Relaxed structures: Fm-3m ScS(100) on P21/m Ta2Se3(10-1)

8 cells of ScS(100) on 3 of Ta2Se3(10-1), with [010] along [101]; the film is strained by −1.6% and −4.8% in the plane and +0.9% along its normal. The learned potential PET-MAD placed the film on the substrate, for up to three pairs of terminations. DFT then relaxed up to 6 Å on each side of the interface, with the rest of the substrate held and the rest of the film rigid, and the same atoms of each slab alone.

The interface (40 S, 40 Sc, 36 Se and 24 Ta atoms), relaxed in r2SCAN+rVV10:
140
Lattice="0 9.912 0 -10.2449 0 0 0 0 36" pbc="T T F"
Se -7.679 6.409 6.525
Se -4.264 6.409 6.525
Se -0.85 6.409 6.525
Se -9.386 9.642 6.656
Se -5.971 9.642 6.656
Se -2.556 9.642 6.656
Se -9.386 3.419 6.951
Se -5.971 3.419 6.951
Se -2.556 3.419 6.951
Ta -7.678 1.585 7.473
Ta -4.263 1.585 7.473
Ta -0.848 1.585 7.473
Ta -7.682 8.292 8.239
Ta -4.267 8.292 8.239
Ta -0.852 8.292 8.239
Ta -9.389 5.808 8.35
Ta -5.974 5.808 8.35
Ta -2.559 5.808 8.35
Ta -9.387 2.616 9.489
Ta -5.973 2.616 9.489
Ta -2.558 2.616 9.489
Se -7.679 0.7 9.816
Se -4.264 0.7 9.816
Se -0.849 0.7 9.816
Se -9.389 7.702 10.024
Se -5.974 7.702 10.024
Se -2.559 7.702 10.024
Se -7.679 4.604 10.125
Se -4.264 4.604 10.125
Se -0.849 4.604 10.125
Se -9.395 2.472 12.519
Se -5.973 2.487 12.506
Se -2.553 2.473 12.518
Se -0.851 9.234 12.586
Se -7.668 9.255 12.566
Se -4.28 9.254 12.568
Se -9.39 6.309 12.836
Se -5.974 6.325 12.83
Se -2.556 6.309 12.837
Ta -7.685 4.447 13.221
Ta -4.262 4.448 13.222
Ta -0.851 4.419 13.245
Ta -7.733 1.216 14.269
Ta -4.207 1.218 14.271
Ta -0.861 1.193 14.299
Ta -9.357 8.677 14.361
Ta -5.976 8.724 14.399
Ta -2.587 8.678 14.361
Ta -5.973 5.482 15.214
Ta -9.407 5.51 15.274
Ta -2.541 5.511 15.276
Se -7.676 3.614 15.731
Se -4.27 3.614 15.731
Se -0.853 3.613 15.792
Se -7.64 7.367 16.027
Se -4.308 7.368 16.027
Se -0.85 7.382 15.984
Se -5.973 0.758 16.101
Se -2.606 0.541 16.169
Se -9.349 0.551 16.158
Sc -0.852 1.719 17.926
Sc -8.585 4.347 18.153
Sc -3.369 4.349 18.154
Sc -0.856 6.638 18.483
S -5.978 4.273 18.88
Sc -5.976 1.767 18.978
S -8.582 1.902 19.016
S -3.372 1.904 19.016
S -0.854 4.145 18.996
S -5.978 9.21 18.991
S -0.853 9.248 19.03
S -8.576 6.719 19.08
S -3.378 6.718 19.082
Sc -5.977 6.757 19.055
Sc -8.544 9.267 19.079
Sc -3.41 9.27 19.061
Sc -5.977 4.279 21.546
Sc -8.534 1.809 21.607
S -5.977 1.806 21.616
Sc -3.421 1.81 21.607
S -8.538 4.281 21.632
S -3.417 4.281 21.631
Sc -0.855 4.261 21.604
S -0.855 6.746 21.591
Sc -8.543 6.758 21.647
S -5.978 6.755 21.64
Sc -3.413 6.757 21.649
S -8.537 9.239 21.65
Sc -5.979 9.243 21.576
S -3.418 9.24 21.642
Sc -0.854 9.23 21.62
S -0.855 1.792 21.655
S -8.539 1.797 24.266
Sc -5.978 1.797 24.266
S -3.417 1.797 24.266
Sc -0.856 1.797 24.266
Sc -8.539 4.275 24.266
S -5.978 4.275 24.266
Sc -3.417 4.275 24.266
S -0.856 4.275 24.266
S -8.539 6.753 24.266
Sc -5.978 6.753 24.266
S -3.417 6.753 24.266
Sc -0.856 6.753 24.266
Sc -8.539 9.231 24.266
S -5.978 9.231 24.266
Sc -3.417 9.231 24.266
S -0.856 9.231 24.266
S -5.981 1.791 26.816
S -0.858 1.791 26.816
S -8.542 4.269 26.816
S -3.419 4.269 26.816
S -5.981 6.747 26.816
S -0.858 6.747 26.816
S -8.542 9.225 26.816
S -3.419 9.225 26.816
Sc -8.54 1.79 26.94
Sc -3.418 1.79 26.94
Sc -5.979 4.269 26.94
Sc -0.857 4.269 26.94
Sc -8.54 6.747 26.94
Sc -3.418 6.747 26.94
Sc -5.979 9.225 26.94
Sc -0.857 9.225 26.94
Sc -5.982 1.793 29.284
Sc -0.859 1.793 29.284
Sc -8.543 4.271 29.284
Sc -3.421 4.271 29.284
Sc -5.982 6.749 29.284
Sc -0.859 6.749 29.284
Sc -8.543 9.227 29.284
Sc -3.421 9.227 29.284
S -8.543 1.792 29.663
S -3.42 1.792 29.663
S -5.982 4.271 29.663
S -0.859 4.271 29.663
S -8.543 6.749 29.663
S -3.42 6.749 29.663
S -5.982 9.227 29.663
S -0.859 9.227 29.663

The strained slab of Fm-3m ScS(100) alone (40 S and 40 Sc atoms), relaxed in r2SCAN+rVV10:
80
Lattice="0 9.912 0 -10.2449 0 0 0 0 24" pbc="T T F"
S -8.538 1.659 6.552
S -3.416 1.659 6.552
S -5.977 4.137 6.552
S -0.855 4.137 6.552
S -8.538 6.615 6.552
S -3.416 6.615 6.552
S -5.977 9.093 6.552
S -0.855 9.093 6.552
Sc -5.977 1.659 6.945
Sc -0.855 1.659 6.945
Sc -8.538 4.137 6.945
Sc -3.416 4.137 6.945
Sc -5.977 6.615 6.945
Sc -0.855 6.615 6.945
Sc -8.538 9.093 6.945
Sc -3.416 9.093 6.945
Sc -8.538 1.659 9.266
Sc -3.415 1.659 9.266
Sc -5.976 4.137 9.266
Sc -0.854 4.137 9.266
Sc -8.538 6.615 9.266
Sc -3.415 6.615 9.266
Sc -5.976 9.093 9.266
Sc -0.854 9.093 9.266
S -5.976 1.659 9.442
S -0.854 1.659 9.442
S -8.538 4.137 9.442
S -3.415 4.137 9.442
S -5.976 6.615 9.442
S -0.854 6.615 9.442
S -8.538 9.093 9.442
S -3.415 9.093 9.442
S -8.537 1.663 12.004
Sc -5.976 1.663 12.004
S -3.414 1.663 12.004
Sc -0.853 1.663 12.004
Sc -8.537 4.141 12.004
S -5.976 4.141 12.004
Sc -3.414 4.141 12.004
S -0.853 4.141 12.004
S -8.537 6.619 12.004
Sc -5.976 6.619 12.004
S -3.414 6.619 12.004
Sc -0.853 6.619 12.004
Sc -8.537 9.097 12.004
S -5.976 9.097 12.004
Sc -3.414 9.097 12.004
S -0.853 9.097 12.004
S -5.978 1.657 14.554
S -0.856 1.657 14.554
S -8.539 4.135 14.554
S -3.417 4.135 14.554
S -5.978 6.613 14.554
S -0.856 6.613 14.554
S -8.539 9.091 14.554
S -3.417 9.091 14.554
Sc -8.538 1.657 14.678
Sc -3.416 1.657 14.678
Sc -5.977 4.135 14.678
Sc -0.854 4.135 14.678
Sc -8.538 6.612 14.678
Sc -3.416 6.612 14.678
Sc -5.977 9.091 14.678
Sc -0.854 9.091 14.678
Sc -5.979 1.659 17.022
Sc -0.857 1.659 17.022
Sc -8.54 4.137 17.022
Sc -3.418 4.137 17.022
Sc -5.979 6.615 17.022
Sc -0.857 6.615 17.022
Sc -8.54 9.093 17.022
Sc -3.418 9.093 17.022
S -8.54 1.659 17.401
S -3.418 1.659 17.401
S -5.979 4.136 17.401
S -0.857 4.136 17.401
S -8.54 6.614 17.401
S -3.418 6.614 17.401
S -5.979 9.092 17.401
S -0.857 9.092 17.401
